Relaxed structures: P63/mmc Sr(0001) on P63/mmc Ti3Al(0001)

7 cells of Sr(0001) on 4 of Ti3Al(0001), with [1-540] along [11-20]; the film is strained by +1.5% and +1.5% in the plane and −0.6% along its normal. The learned potential PET-MAD placed the film on the substrate, for up to three pairs of terminations. DFT then relaxed up to 6 Å on each side of the interface, with the rest of the substrate held and the rest of the film rigid, and the same atoms of each slab alone.

The interface (Al20Sr28Ti60), relaxed in r2SCAN+rVV10:
108
Lattice="11.4809 0 0 -5.7405 9.9428 0 0 0 35.84" pbc="T T F"
Al -0.004 3.312 6.559
Al 5.736 3.312 6.559
Al -2.874 8.283 6.559
Al 2.866 8.283 6.559
Ti 1.517 0.874 6.666
Ti 4.214 0.877 6.659
Ti 7.257 0.874 6.666
Ti 9.955 0.877 6.659
Ti 2.867 3.208 6.662
Ti 8.607 3.208 6.662
Ti -1.353 5.845 6.666
Ti 1.344 5.848 6.659
Ti 4.387 5.845 6.666
Ti 7.085 5.848 6.659
Ti -0.003 8.179 6.662
Ti 5.737 8.179 6.662
Ti 0.002 1.684 8.888
Al 2.871 1.658 8.944
Ti 5.742 1.684 8.888
Al 8.611 1.658 8.944
Ti -1.413 4.133 8.89
Ti 1.416 4.131 8.887
Ti 4.328 4.133 8.89
Ti 7.156 4.131 8.887
Al 0.001 6.63 8.944
Al 5.741 6.63 8.944
Ti -2.869 6.656 8.888
Ti 2.872 6.656 8.888
Ti -4.283 9.104 8.89
Ti -1.455 9.103 8.887
Ti 1.457 9.104 8.89
Ti 4.286 9.103 8.887
Ti 1.465 0.846 11.229
Ti 4.276 0.846 11.229
Ti 7.205 0.846 11.229
Ti 10.016 0.846 11.229
Al 0 3.314 11.229
Ti 2.87 3.28 11.229
Al 5.741 3.314 11.229
Ti 8.611 3.28 11.229
Ti -1.405 5.817 11.229
Ti 1.405 5.817 11.229
Ti 4.335 5.817 11.229
Ti 7.146 5.817 11.229
Al -2.87 8.286 11.229
Ti 0 8.251 11.229
Al 2.87 8.286 11.229
Ti 5.741 8.251 11.229
Al 2.877 1.673 13.526
Ti 5.735 1.66 13.541
Al 8.593 1.657 13.526
Ti 4.315 4.144 13.534
Ti 7.175 4.137 13.537
Al 0.001 6.628 13.494
Al 5.75 6.614 13.526
Ti -0.005 1.695 13.562
Ti -1.42 4.108 13.596
Ti 1.391 4.111 13.567
Ti -2.876 6.686 13.567
Ti 2.891 6.658 13.597
Ti -4.272 9.1 13.564
Ti -1.473 9.117 13.596
Ti 1.489 9.092 13.565
Ti 4.278 9.088 13.563
Ti 1.458 0.846 15.727
Ti 10.018 0.844 15.725
Al 5.739 3.313 15.73
Ti 1.346 5.787 15.739
Ti -1.407 5.883 15.729
Ti 0.05 8.224 15.727
Ti 5.738 8.247 15.732
Ti 7.173 0.818 15.797
Ti 4.237 0.931 15.834
Ti 8.552 3.206 15.835
Ti 2.866 3.326 15.792
Ti 4.426 5.804 15.83
Ti 7.187 5.798 15.794
Al -0.016 3.307 15.959
Al -2.87 8.304 15.963
Al 2.88 8.276 15.96
Sr 1.631 1.935 18.746
Sr 9.043 0.42 18.75
Sr 5.771 3.315 18.793
Sr -1.531 4.692 18.76
Sr 2.488 6.239 18.768
Sr 6.639 7.593 18.756
Sr -0.865 8.943 18.763
Sr 6.596 0.92 22.387
Sr -0.798 2.353 22.398
Sr 3.298 3.795 22.388
Sr 7.432 5.212 22.389
Sr 0.032 6.622 22.392
Sr 4.15 8.034 22.401
Sr -3.246 9.481 22.402
Sr 9.07 0.478 25.938
Sr 1.69 1.899 25.938
Sr 5.79 3.319 25.938
Sr -1.59 4.74 25.938
Sr 2.51 6.16 25.938
Sr 6.61 7.58 25.938
Sr -0.77 9.001 25.938
Sr 6.616 0.948 29.37
Sr -0.765 2.369 29.37
Sr 3.335 3.789 29.37
Sr 7.436 5.21 29.37
Sr 0.055 6.63 29.37
Sr 4.155 8.05 29.37
Sr -3.225 9.471 29.37

The strained slab of P63/mmc Sr(0001) alone (Sr28), relaxed in r2SCAN+rVV10:
28
Lattice="11.4809 0 0 -5.7405 9.9428 0 0 0 24" pbc="T T F"
Sr 9.058 0.475 6.822
Sr 1.677 1.896 6.822
Sr 5.777 3.316 6.822
Sr -1.603 4.737 6.822
Sr 2.497 6.157 6.822
Sr 6.597 7.577 6.822
Sr -0.783 8.998 6.822
Sr 6.591 0.933 10.253
Sr -0.79 2.354 10.253
Sr 3.311 3.774 10.253
Sr 7.411 5.195 10.253
Sr 0.03 6.615 10.253
Sr 4.131 8.036 10.253
Sr -3.25 9.456 10.253
Sr 9.051 0.475 13.746
Sr 1.67 1.895 13.746
Sr 5.77 3.316 13.746
Sr -1.61 4.736 13.746
Sr 2.49 6.157 13.746
Sr 6.59 7.577 13.746
Sr -0.79 8.997 13.746
Sr 6.596 0.945 17.178
Sr -0.785 2.365 17.178
Sr 3.315 3.786 17.178
Sr 7.416 5.206 17.178
Sr 0.035 6.626 17.178
Sr 4.135 8.047 17.178
Sr -3.245 9.467 17.178
